Relaxed surfaces of Zr2Se (Pnnm)

Miller indices refer to the conventional cell with roughly a = 12.6 Å, b = 15.8 Å, c = 3.6 Å. A slab's termination, or an adsorbate's site, needn't be the most stable one. Unless it was free, the lattice is the bulk crystal's, which may come from another functional.

A (100) slab (12 Se and 24 Zr atoms), relaxed in r2SCAN+rVV10:
36
Lattice="3.614 0 0 0 15.8064 0 0 0 27.743" pbc="T T F"
Se 0 1.275 7.579
Se 0 13.435 8.268
Zr 1.807 3.101 8.488
Zr 1.807 15.44 8.915
Zr 1.807 6.752 9.353
Zr 0 9.21 9.497
Zr 1.807 11.891 9.652
Se 0 4.639 9.826
Zr 0 1.745 10.423
Zr 0 14.06 11.087
Se 0 11.171 11.587
Zr 0 6.64 11.804
Zr 1.807 4.012 11.853
Zr 1.807 9.102 12.099
Zr 1.807 0.361 12.637
Se 0 2.366 13.144
Zr 1.807 12.571 13.143
Se 1.807 6.581 13.836
Se 0 14.484 13.907
Zr 0 4.668 14.6
Se 1.807 10.269 14.599
Zr 0 8.265 15.106
Zr 0 1.199 15.644
Zr 0 11.915 15.89
Zr 1.807 14.543 15.939
Se 1.807 3.268 16.156
Zr 1.807 6.157 16.656
Zr 1.807 9.648 17.32
Se 1.807 12.542 17.917
Zr 0 3.988 18.091
Zr 1.807 1.307 18.246
Zr 0 14.655 18.39
Zr 0 7.537 18.828
Zr 0 11.004 19.255
Se 1.807 5.532 19.475
Se 1.807 9.178 20.164

A (241) slab (60 Se and 120 Zr atoms), relaxed in r2SCAN+rVV10:
180
Lattice="14.573 0 0 -7.4032 20.1844 0 0 0 26.6881" pbc="T T F"
Se -2.704 12.561 7.547
Se -0.156 16.908 7.589
Zr 4.894 1.911 7.835
Se 1.664 5.558 7.915
Se 4.293 19.686 7.879
Zr 8.402 9.2 8.001
Zr -3.034 9.757 8.034
Se 8.37 6.435 8.126
Zr 9.126 12.127 8.057
Zr -0.551 14.223 8.147
Zr 1.764 18.746 8.229
Se 5.634 9.174 8.316
Se -3.806 17.684 8.31
Se 0.87 0.131 8.374
Zr 7.339 3.895 8.38
Zr -0.933 4.765 8.411
Zr 3.404 7.56 8.441
Zr 10.106 1.748 8.456
Zr -0.424 11.141 8.495
Zr 6.037 11.866 8.468
Zr 2.133 15.618 8.495
Zr 13.267 1.741 8.569
Se 7.467 1.138 8.685
Zr 1.875 2.685 8.718
Zr 10.438 4.695 8.739
Se -2.527 7.098 8.665
Se 4.546 14.269 8.658
Zr -4.163 14.88 8.664
Zr -1.488 19.074 8.74
Zr 0.084 7.883 8.849
Se 1.968 9.839 8.805
Zr 7.27 14.687 8.863
Zr 2.493 12.532 9.037
Zr 4.806 17.038 9.01
Zr -6.351 17.672 9.263
Zr 4.215 4.656 9.373
Zr -4.209 20.103 9.843
Zr 6.329 7.027 9.934
Se 9.947 10.449 10.076
Zr 9.746 7.71 10.309
Se -2.035 14.962 10.28
Zr -2.623 12.31 10.367
Se -0.029 3.349 10.498
Zr 0.015 16.784 10.472
Se 2.643 17.667 10.487
Zr 7.296 10.074 10.586
Zr 5.499 1.989 10.702
Zr 1.532 5.607 10.672
Zr 4.11 9.958 10.653
Zr 4.022 20.12 10.67
Zr 11.892 2.965 10.897
Se 6.628 4.457 10.87
Zr -2.137 9.191 10.868
Zr 0.373 13.582 10.906
Se -5.522 15.637 10.859
Se 6.157 18.401 10.929
Zr 0.861 19.866 10.926
Se 3.796 7.167 10.979
Zr 8.618 12.888 10.999
Zr 0.277 0.65 11.096
Zr 8.756 2.73 11.071
Zr -3.295 17.251 11.052
Zr -1.827 5.984 11.208
Zr 5.461 12.8 11.174
Zr 3.173 15.093 11.316
Se 10.121 5.183 11.351
Zr 0.799 10.485 11.366
Se -1.817 19.526 11.376
Se 0.223 7.815 11.538
Se 2.836 12.375 11.716
Zr 6.472 15.798 11.717
Zr 2.47 2.805 11.779
Zr -6.022 18.08 12.4
Zr 4.599 5.115 12.602
Se 8.221 8.48 12.566
Se -3.823 13.018 12.724
Zr 7.891 5.783 12.846
Zr 10.242 10.324 12.839
Se 12.793 1.333 12.908
Se 0.888 15.691 12.866
Zr 5.529 8.16 12.956
Zr -1.746 14.824 12.975
Zr 3.539 0.05 13.09
Zr -0.3 3.625 13.157
Zr 2.372 7.977 13.216
Zr 2.237 18.127 13.18
Zr 10.118 1.016 13.33
Se 4.813 2.468 13.309
Zr 10.647 7.248 13.333
Se 7.232 13.68 13.301
Se 1.963 5.221 13.387
Zr -1.451 11.653 13.356
Se 4.382 16.433 13.379
Zr -0.923 17.885 13.358
Zr 6.959 0.774 13.508
Zr 6.824 10.924 13.472
Zr -5.077 15.277 13.531
Zr 5.657 18.851 13.598
Zr 10.942 4.077 13.713
Zr 3.667 10.741 13.732
Se 8.308 3.21 13.822
Zr -1.047 8.577 13.849
Zr 1.305 13.119 13.843
Se -3.597 17.568 13.78
Se -1.554 5.883 13.964
Se 0.974 10.421 14.123
Zr 4.597 13.786 14.086
Zr 0.645 0.821 14.288
Zr 6.725 16.097 14.909
Zr 2.724 3.104 14.971
Se 6.359 6.526 14.972
Se 8.973 11.086 15.15
Zr 8.397 8.417 15.322
Se -0.925 13.718 15.337
Se 3.61 19.559 15.312
Zr 6.023 3.808 15.372
Zr 3.734 6.102 15.514
Zr -3.55 12.918 15.48
Zr 12.491 1.65 15.636
Zr 0.44 16.172 15.617
Zr -5.655 18.251 15.592
Zr 0.577 6.014 15.689
Se 5.399 11.734 15.709
Se 3.039 0.501 15.759
Se 0.144 3.265 15.829
Zr 8.822 5.319 15.782
Zr -3.24 9.71 15.82
Se 2.568 14.444 15.818
Zr -2.696 15.936 15.791
Zr 0.931 19.22 15.762
Zr 5.086 8.943 16.036
Zr 7.664 13.294 16.016
Zr 3.697 16.913 15.986
Zr -2.23 18.965 16.018
Zr 1.9 8.828 16.102
Se 6.552 1.235 16.202
Zr 9.18 2.117 16.216
Se -5.348 15.552 16.19
Zr 11.818 6.591 16.321
Se 11.231 3.939 16.408
Zr -0.551 11.191 16.379
Se -0.751 8.452 16.612
Zr 2.866 11.874 16.754
Zr 6.002 18.983 16.845
Zr 4.981 14.245 17.315
Zr 0.974 1.229 17.425
Zr 4.389 1.863 17.678
Zr 6.703 6.369 17.651
Zr 1.926 4.214 17.826
Zr 9.112 11.019 17.839
Se 7.227 9.062 17.883
Zr -1.243 14.206 17.949
Zr 3.281 20.011 17.948
Zr -1.214 4.022 18.025
Se 4.649 4.633 18.03
Se -2.85 11.804 18.023
Zr 7.321 16.216 17.97
Se 1.729 17.763 18.003
Zr -4.072 17.16 18.12
Zr 7.063 3.284 18.193
Zr 3.159 7.035 18.22
Zr 9.619 7.76 18.193
Zr 5.791 11.342 18.247
Zr -0.91 17.153 18.232
Zr -4.444 14.136 18.277
Zr 1.857 15.006 18.308
Se -6.247 18.77 18.314
Se 13.002 1.217 18.378
Se 3.561 9.727 18.372
Zr 7.432 0.155 18.459
Zr 9.746 4.678 18.541
Zr 0.07 6.774 18.631
Se 0.826 12.466 18.562
Zr -2.343 9.145 18.654
Zr 0.793 9.701 18.687
Se 7.532 13.344 18.773
Se -2.501 19.4 18.809
Zr 4.302 16.991 18.853
Se 9.352 1.993 19.099
Se 11.9 6.34 19.141

A (141) slab (48 Se and 96 Zr atoms), relaxed in r2SCAN+rVV10:
144
Lattice="13.1602 0 0 3.9698 21.0489 0 0 0 25.0837" pbc="T T F"
Se 2.354 5.483 7.527
Se 5.788 9.642 7.504
Se 2.505 0.068 7.671
Zr 5.202 12.299 7.788
Zr 3.841 7.714 7.882
Se 15.83 19.871 7.868
Se 3.61 14.63 7.976
Zr 2.91 2.727 8.172
Se 11.795 16.42 8.202
Se 10.14 11.572 8.333
Zr 13.196 4.253 8.398
Zr 6.148 15.237 8.379
Zr 13.247 1.218 8.488
Zr 13.515 18.561 8.542
Zr 5.122 4.954 8.56
Se 2.141 9.716 8.617
Zr 14.349 15.491 8.552
Zr 7.047 18.623 8.635
Zr 10.383 8.782 8.706
Zr 11.933 13.662 8.652
Zr 3.75 17.318 8.729
Zr 13.774 7.482 8.845
Zr 12.743 10.609 8.805
Zr 10.098 0.761 8.933
Zr 4.895 0.045 8.977
Zr 7.056 7.666 8.98
Zr 15.451 12.444 8.967
Se 11.355 6.238 9.096
Se 7.814 5.031 9.183
Zr 7.667 10.715 9.214
Se 11.599 20.664 9.156
Zr 7.083 2.387 9.377
Zr 10.163 3.665 9.384
Se 8.425 16.369 9.415
Zr 10.325 18.329 9.574
Zr 8.495 13.545 9.765
Zr 4.538 10.134 10.034
Se 1.425 3.005 10.33
Zr 2.683 5.44 10.273
Se 4.711 7.3 10.277
Zr 5.58 13.004 10.537
Se 14.944 17.518 10.516
Zr 2.167 0.332 10.576
Se 5.211 18.771 10.563
Zr 16.006 20.139 10.705
Zr 4.257 2.718 10.948
Se 9.06 9.214 11.006
Zr 3.021 15.094 10.978
Zr 12.562 16.234 10.955
Zr 12.198 2.112 11.115
Zr 9.343 6.474 11.083
Zr 10.79 11.348 11.096
Zr 13.55 13.094 11.14
Se 10.857 14.073 11.055
Zr 6.14 16.236 11.054
Zr 11.793 8.348 11.3
Zr 12.675 5.193 11.402
Zr 14.57 10.109 11.414
Zr 13.038 19.456 11.391
Zr 6.13 5.323 11.513
Se 14.396 7.367 11.456
Zr 7.914 18.816 11.509
Se 3.136 12.349 11.571
Zr 6.128 0.109 11.793
Zr 9.3 1.417 11.846
Zr 6.626 8.475 11.908
Se 6.92 2.746 12.028
Se 10.241 4.018 12.058
Zr 9.423 16.11 12.08
Zr 7.579 11.362 12.337
Se 7.487 14.166 12.291
Se 10.655 18.527 12.265
Zr 3.596 7.788 12.746
Se 0.521 0.622 12.819
Se 3.688 4.984 12.792
Zr 1.752 3.04 13.003
Se 14.095 15.132 13.026
Se 4.256 16.403 13.056
Zr 4.549 10.675 13.175
Zr 15.036 17.732 13.237
Zr 5.047 19.041 13.291
Se 8.039 6.801 13.513
Zr 3.261 0.334 13.574
Se 9.94 11.783 13.628
Zr 5.045 13.827 13.571
Zr 9.765 9.041 13.67
Zr 11.661 13.957 13.682
Zr 15.268 20.742 13.693
Zr 12.542 10.802 13.783
Zr 10.785 6.056 13.944
Zr 5.036 2.913 14.03
Se 13.479 5.076 14.028
Zr 13.546 7.801 13.988
Zr 14.993 12.676 14.001
Zr 12.137 17.038 13.968
Zr 11.774 2.915 14.129
Zr 8.154 4.056 14.105
Se 2.115 9.936 14.077
Zr 6.919 16.432 14.135
Zr 12.299 20.06 14.379
Se 5.964 0.379 14.521
Zr 5.596 6.145 14.547
Zr 9.008 18.818 14.508
Se 9.391 1.632 14.568
Se 6.464 11.85 14.807
Zr 8.493 13.71 14.811
Se 9.75 16.145 14.754
Zr 6.638 9.016 15.05
Zr 2.681 5.605 15.319
Zr 0.851 0.821 15.51
Se 2.75 2.781 15.669
Zr 14.172 15.484 15.7
Zr 4.093 16.762 15.707
Zr 3.508 8.434 15.87
Se 3.362 14.119 15.901
Se 16.706 19.535 15.928
Se 12.981 12.912 15.988
Zr 8.884 6.706 16.117
Zr 4.12 11.483 16.103
Zr 6.281 19.105 16.106
Zr 10.562 11.668 16.239
Zr 14.237 18.389 16.151
Zr 11.593 8.541 16.279
Zr 4.128 0.526 16.448
Zr 7.425 1.832 16.355
Zr 12.402 5.487 16.432
Zr 13.952 10.368 16.377
Zr 10.82 0.589 16.541
Zr 9.986 3.658 16.531
Se 9.034 9.434 16.467
Zr 6.054 14.195 16.523
Zr 11.089 17.932 16.596
Zr 5.028 3.913 16.704
Zr 11.14 14.897 16.686
Se 14.195 7.578 16.75
Se 12.54 2.729 16.882
Zr 8.265 16.422 16.912
Se 7.565 4.52 17.107
Zr 7.334 11.435 17.202
Se 12.476 20.327 17.216
Zr 5.973 6.851 17.295
Se 8.67 19.082 17.413
Se 5.387 9.508 17.58
Se 8.822 13.667 17.556

A (010) slab (12 Se and 24 Zr atoms), relaxed in r2SCAN+rVV10:
36
Lattice="3.614 0 0 0 12.6542 0 0 0 32.1695" pbc="T T F"
Se 0 11.585 7.621
Zr 1.807 0.8 8.419
Zr 1.807 10.194 9.094
Se 0 2.451 9.628
Zr 0 12.28 10.481
Zr 1.807 7.366 10.78
Zr 0 4.82 11.004
Se 0 9.441 10.978
Zr 1.807 1.935 11.731
Zr 1.807 10.766 12.571
Zr 0 7.881 13.33
Se 0 3.222 13.409
Zr 1.807 5.272 13.362
Zr 0 0.409 13.891
Se 0 10.331 14.57
Zr 1.807 2.511 15.335
Se 1.807 7.315 15.395
Zr 0 5.319 15.983
Zr 1.807 11.647 16.186
Se 0 0.988 16.775
Zr 0 8.838 16.835
Se 1.807 4.004 17.599
Zr 1.807 6.736 18.279
Zr 1.807 1.553 18.84
Se 1.807 9.549 18.76
Zr 0 11.599 18.807
Zr 0 4.439 19.598
Zr 0 8.262 20.439
Se 1.807 3.113 21.191
Zr 1.807 11.147 21.166
Zr 0 1.039 21.39
Zr 1.807 5.953 21.688
Se 1.807 8.778 22.541
Zr 0 3.867 23.076
Zr 0 7.127 23.75
Se 1.807 5.258 24.549

A (321) slab (48 Se and 96 Zr atoms), relaxed in r2SCAN+rVV10:
144
Lattice="16.6637 0 0 4.7027 16.7323 0 0 0 25.3372" pbc="T T F"
Se 5.257 15.545 7.03
Se 10.927 5.245 7.643
Se 6.618 2.128 7.771
Zr 13.632 5.676 7.804
Se 10.329 0.944 8.042
Zr 0.461 1.287 8.131
Se 15.006 3.276 8.156
Zr 9.034 3.364 8.237
Se 10.037 9.288 8.231
Zr 16.43 13.621 8.238
Zr 3.978 2.403 8.279
Zr 12.338 2.794 8.267
Zr 16.568 5.524 8.346
Zr 6.195 4.868 8.578
Zr 7.606 16.268 8.593
Zr 19.739 15.065 8.68
Se 12.016 13.643 8.842
Zr 8.723 6.935 8.897
Zr 6.117 13.66 8.877
Zr 9.217 13.565 8.964
Zr 10.669 16.258 8.986
Se 1.858 3.766 9.06
Zr 3.503 6.116 9.061
Zr 5.694 8.207 9.128
Se 13.764 9.961 9.104
Se 18.587 12.318 9.186
Zr 14.214 15.33 9.272
Se 17.786 7.757 9.471
Zr 16.422 10.546 9.49
Se 5.391 11.1 9.529
Zr 17.037 16.416 9.549
Zr 11.836 7.663 9.563
Zr 8.111 10.643 9.592
Zr 3.001 9.689 9.653
Zr 15.007 7.545 9.787
Zr 11.308 11.081 9.99
Zr 15.021 1.195 10.099
Zr 11.151 4.711 10.331
Se 8.408 4.727 10.427
Zr 14.11 12.491 10.42
Se 4.394 1.053 10.573
Zr 6.757 2.528 10.59
Zr 14.344 4.633 10.614
Se 7.822 0.049 10.835
Zr 1.705 1.63 10.826
Zr 9.99 1.736 10.757
Se 12.669 2.371 10.894
Se 7.728 8.3 11.008
Zr 5.203 15.531 10.999
Zr 3.921 3.902 11.081
Zr 16.996 13.727 11.17
Se 19.131 15.471 11.23
Zr 17.639 5.33 11.257
Zr 3.703 12.769 11.251
Zr 6.219 6.042 11.419
Zr 8.321 15.257 11.423
Se 9.517 12.544 11.476
Zr 6.787 12.616 11.638
Zr 11.688 14.293 11.564
Zr 3.289 7.399 11.687
Se 16.206 3.004 11.758
Se 11.238 9.001 11.841
Zr 13.883 9.619 11.878
Zr 17.212 8.827 12.043
Zr 5.561 9.707 11.996
Se 16.065 11.307 12.029
Zr 9.626 6.703 12.103
Se 2.911 10.31 12.254
Zr 14.615 15.577 12.264
Zr 12.769 6.662 12.409
Se 15.498 6.695 12.364
Zr 8.891 10.162 12.639
Zr 12.679 0.268 12.698
Zr 8.802 3.769 12.928
Se 6.073 3.735 12.974
Se 1.996 0.12 13.084
Zr 11.658 11.586 13.073
Zr 11.945 3.727 13.234
Zr 16.009 0.723 13.342
Zr 4.359 1.603 13.294
Se 10.208 15.856 13.308
Zr 7.687 0.812 13.459
Se 10.332 1.43 13.496
Se 5.364 7.426 13.579
Zr 1.618 3.031 13.651
Zr 19.486 14.547 13.7
Zr 14.586 12.87 13.773
Zr 15.351 4.388 13.918
Zr 17.952 11.906 13.914
Se 16.756 14.618 13.862
Zr 3.931 5.1 14.081
Se 7.143 11.692 14.107
Zr 5.906 14.394 14.086
Zr 9.277 13.436 14.167
Se 13.843 2.131 14.329
Zr 17.649 6.529 14.256
Zr 4.407 11.632 14.338
Se 8.901 8.059 14.443
Zr 3.202 8.8 14.511
Se 13.748 10.381 14.502
Zr 11.581 8.695 14.581
Zr 7.226 5.798 14.723
Zr 14.813 7.903 14.747
Se 17.176 9.378 14.764
Se 13.162 5.704 14.91
Zr 12.163 14.671 14.917
Zr 10.419 5.719 15.006
Zr 6.549 9.236 15.238
Zr 14.965 16.082 15.347
Zr 6.564 2.885 15.55
Zr 1.906 0.741 15.684
Zr 18.163 16.52 15.745
Zr 9.734 2.767 15.774
Zr 9.236 10.747 15.789
Se 20.882 16.063 15.808
Zr 9.851 16.616 15.848
Se 3.785 2.673 15.866
Zr 12.059 11.833 16.066
Se 7.807 0.47 16.233
Zr 15.877 2.224 16.209
Se 7.686 14.844 16.152
Zr 1.404 4.314 16.276
Se 3.048 6.664 16.277
Zr 12.848 3.495 16.44
Zr 15.605 10.905 16.352
Zr 17.056 13.598 16.373
Se 14.257 13.52 16.496
Zr 20.157 13.503 16.46
Zr 18.667 10.894 16.744
Zr 6.535 12.098 16.657
Zr 15.376 5.562 16.759
Zr 5.003 4.906 16.991
Se 11.534 1.142 17.106
Zr 12.537 7.066 17.101
Zr 9.232 7.636 17.07
Zr 17.592 8.027 17.059
Zr 9.843 13.541 17.099
Se 6.564 7.155 17.181
Zr 4.446 9.144 17.206
Se 11.242 9.486 17.296
Zr 7.938 4.754 17.533
Se 14.952 8.302 17.567
Se 10.644 5.186 17.694
Se 4.352 11.618 18.307

A (120) slab (24 Se and 48 Zr atoms), relaxed in r2SCAN+rVV10 with the first 32 atoms held:
72
Lattice="3.614 0 0 0 29.839 0 0 0 29.3635" pbc="T T F"
Zr 0 2.941 11.819
Zr 0 17.048 11.871
Zr 0 27.503 12.005
Se 0 5.592 12.723
Zr 1.807 0.564 12.828
Zr 0 23.917 12.942
Zr 1.807 19.228 13.31
Se 1.807 12.619 13.416
Se 1.807 25.937 13.46
Se 1.807 8.622 13.571
Se 1.807 21.94 13.614
Zr 1.807 15.331 13.721
Zr 0 10.642 14.088
Zr 1.807 4.156 14.203
Se 0 28.966 14.308
Zr 0 7.056 15.026
Zr 0 1.778 15.212
Zr 0 17.51 15.16
Zr 0 26.495 15.47
Zr 0 21.24 15.555
Zr 1.807 23.915 15.6
Se 0 14.71 15.766
Zr 1.807 12.659 16.147
Se 1.807 19.252 16.245
Se 0 4.408 16.292
Zr 1.807 9.306 16.353
Zr 1.807 29.23 16.38
Zr 1.807 6.147 17.381
Se 0 11.045 17.442
Zr 1.807 16.062 17.355
Se 1.807 26.04 17.489
Zr 1.807 2.793 17.587
Se 0 18.405 7.619
Zr 1.807 23.438 7.762
Zr 0 25.994 8.351
Zr 0 20.997 8.511
Zr 0 15.926 8.829
Zr 1.807 13.219 8.87
Se 0 4 9.091
Zr 0 10.703 9.153
Se 1.807 8.53 9.533
Zr 1.807 2.008 9.622
Zr 1.807 18.401 9.637
Zr 1.807 28.318 9.586
Se 0 23.527 9.757
Se 0 0.259 10.746
Zr 1.807 5.357 10.671
Zr 1.807 25.312 10.687
Se 1.807 15.323 10.769
Zr 1.807 21.835 10.892
Se 0 19.793 11.24
Zr 0 8.019 11.538
Zr 1.807 10.651 11.491
Zr 0 13.338 11.472
Se 0 0.741 17.928
Zr 1.807 21.414 18.103
Zr 0 24.085 18.225
Zr 0 18.641 18.278
Zr 0 13.561 18.558
Zr 0 27.797 18.562
Zr 0 8.397 18.746
Zr 1.807 11.141 19.408
Se 0 16.112 19.386
Zr 0 4.686 19.486
Zr 1.807 0.121 19.968
Se 1.807 6.753 20.135
Se 1.807 19.421 20.226
Se 1.807 23.438 20.268
Se 1.807 2.877 20.39
Zr 0 21.405 20.446
Zr 1.807 26.231 20.367
Zr 0 28.229 21.678

A (301) slab (48 Se and 96 Zr atoms), relaxed in r2SCAN+rVV10:
144
Lattice="15.8064 0 0 0 16.6637 0 0 0 25.7008" pbc="T T F"
Se 13.301 2.934 7.371
Se 10.408 11.266 7.371
Se 1.57 2.133 8.034
Se 11.274 7.596 8.039
Se 6.333 10.464 8.034
Se 12.436 15.928 8.039
Zr 6.757 7.76 8.054
Zr 1.146 16.092 8.054
Zr 11.818 4.954 8.304
Zr 11.892 13.285 8.304
Zr 14.107 7.261 8.532
Zr 9.602 15.593 8.532
Zr 11.177 1.651 8.629
Zr 12.533 9.983 8.629
Zr 15.355 4.282 8.725
Zr 6.777 4.857 8.682
Zr 8.355 12.613 8.725
Zr 1.126 13.189 8.682
Se 4.527 6.414 8.962
Zr 1.626 6.813 9.016
Se 3.376 14.746 8.962
Zr 6.278 15.144 9.016
Zr 7.715 1.132 9.116
Se 9.32 3.594 9.08
Zr 3.202 4.027 9.136
Zr 0.188 9.464 9.116
Se 14.389 11.926 9.08
Zr 4.701 12.359 9.136
Zr 14.485 1.185 9.181
Zr 9.224 9.517 9.181
Zr 3.801 0.723 9.412
Zr 9.165 6.373 9.43
Zr 4.102 9.055 9.412
Zr 14.545 14.705 9.43
Se 5.528 2.754 9.829
Se 2.375 11.086 9.829
Se 13.433 5.288 10.366
Se 10.276 13.62 10.366
Zr 1.258 1.863 10.75
Se 1.214 4.613 10.821
Zr 11.79 7.468 10.804
Zr 6.645 10.195 10.75
Se 6.689 12.945 10.821
Zr 11.92 15.799 10.804
Se 12.512 1.781 10.939
Se 11.197 10.113 10.939
Zr 6.674 7.072 11.069
Zr 1.229 15.404 11.069
Zr 11.124 4.126 11.226
Zr 12.586 12.458 11.226
Zr 9.645 1.4 11.297
Zr 14.065 9.731 11.297
Zr 15.437 6.798 11.401
Zr 8.272 15.13 11.401
Zr 7.589 3.756 11.499
Zr 0.315 12.088 11.499
Zr 3.234 6.309 11.611
Zr 4.669 14.641 11.611
Zr 6.162 0.768 11.716
Zr 1.741 9.1 11.716
Zr 14.589 3.387 11.878
Zr 9.121 11.718 11.878
Se 3.29 0.335 12.054
Zr 3.9 3.05 12.124
Se 9.253 5.893 12.143
Se 4.613 8.667 12.054
Zr 4.003 11.382 12.124
Se 14.457 14.225 12.143
Zr 14.532 0.265 12.21
Zr 9.177 8.597 12.21
Se 5.521 5.189 12.645
Se 2.382 13.521 12.645
Se 13.424 7.641 13.056
Se 10.286 15.973 13.056
Zr 1.274 4.234 13.491
Zr 6.629 12.565 13.491
Zr 11.906 1.449 13.577
Se 12.516 4.163 13.647
Se 1.35 6.938 13.558
Zr 11.803 9.781 13.577
Se 11.194 12.495 13.647
Se 6.553 15.27 13.558
Zr 1.218 1.112 13.823
Zr 6.685 9.444 13.823
Zr 9.644 3.731 13.985
Zr 14.065 12.062 13.985
Zr 11.138 6.521 14.09
Zr 12.572 14.853 14.09
Zr 8.218 0.742 14.202
Zr 15.492 9.074 14.202
Zr 7.534 6.033 14.3
Zr 0.369 14.365 14.3
Zr 6.161 3.099 14.403
Zr 1.742 11.431 14.403
Zr 4.682 0.373 14.475
Zr 3.221 8.705 14.475
Zr 14.577 5.758 14.632
Zr 9.132 14.09 14.632
Se 3.294 2.717 14.761
Se 4.609 11.049 14.761
Zr 3.887 5.363 14.897
Se 9.117 8.217 14.879
Zr 4.017 13.695 14.897
Se 14.592 16.549 14.879
Zr 14.548 2.636 14.951
Zr 9.161 10.968 14.951
Se 5.53 7.542 15.335
Se 2.373 15.874 15.335
Se 10.278 1.745 15.872
Se 13.432 10.077 15.872
Zr 12.005 3.775 16.289
Zr 1.262 6.457 16.271
Zr 11.704 12.107 16.289
Zr 6.641 14.789 16.271
Zr 1.321 3.314 16.519
Zr 6.582 11.646 16.519
Zr 12.604 0.471 16.565
Se 6.486 0.905 16.621
Zr 8.091 3.367 16.585
Zr 11.106 8.803 16.565
Se 1.417 9.236 16.621
Zr 15.618 11.698 16.585
Zr 9.529 6.018 16.685
Se 12.43 6.416 16.739
Zr 14.181 14.35 16.685
Se 11.279 14.748 16.739
Zr 0.451 0.217 16.976
Zr 14.681 7.974 17.019
Zr 7.452 8.549 16.976
Zr 9.029 16.305 17.019
Zr 4.629 2.847 17.071
Zr 3.274 11.179 17.071
Zr 6.204 5.57 17.169
Zr 1.699 13.902 17.169
Zr 3.914 7.877 17.397
Zr 3.989 16.209 17.397
Zr 14.661 5.071 17.647
Zr 9.049 13.403 17.647
Se 14.236 2.366 17.666
Se 3.37 5.234 17.662
Se 9.474 10.698 17.666
Se 4.533 13.566 17.662
Se 2.505 1.564 18.33
Se 5.398 9.896 18.33

A (010) slab (12 Se and 24 Zr atoms), relaxed in r2SCAN+rVV10:
36
Lattice="3.614 0 0 0 12.6542 0 0 0 30.7056" pbc="T T F"
Zr 1.807 11.324 7.865
Se 0 0.749 8.096
Zr 0 8.826 8.222
Se 1.807 4.168 8.987
Zr 1.807 6.727 9.682
Zr 1.807 1.66 10.049
Se 1.807 9.536 10.123
Zr 0 11.562 10.243
Zr 0 4.452 11.03
Zr 0 8.252 11.799
Zr 0 1.094 12.602
Se 1.807 3.137 12.634
Zr 1.807 11.128 12.677
Zr 1.807 5.961 13.14
Se 1.807 8.681 13.813
Zr 0 3.835 14.601
Se 0 11.724 14.703
Zr 1.807 1.063 15.27
Zr 0 7.39 15.436
Se 1.807 5.397 16.003
Zr 1.807 10.162 16.105
Se 0 2.354 16.893
Zr 0 12.288 17.566
Zr 0 4.801 18.028
Zr 1.807 7.421 18.103
Se 0 9.464 18.072
Zr 1.807 1.925 18.906
Zr 1.807 10.779 19.675
Zr 1.807 5.235 20.463
Se 0 3.209 20.582
Zr 0 7.987 20.657
Zr 0 0.4 21.023
Se 0 10.495 21.719
Zr 1.807 2.498 22.483
Se 1.807 7.076 22.61
Zr 0 4.997 22.841
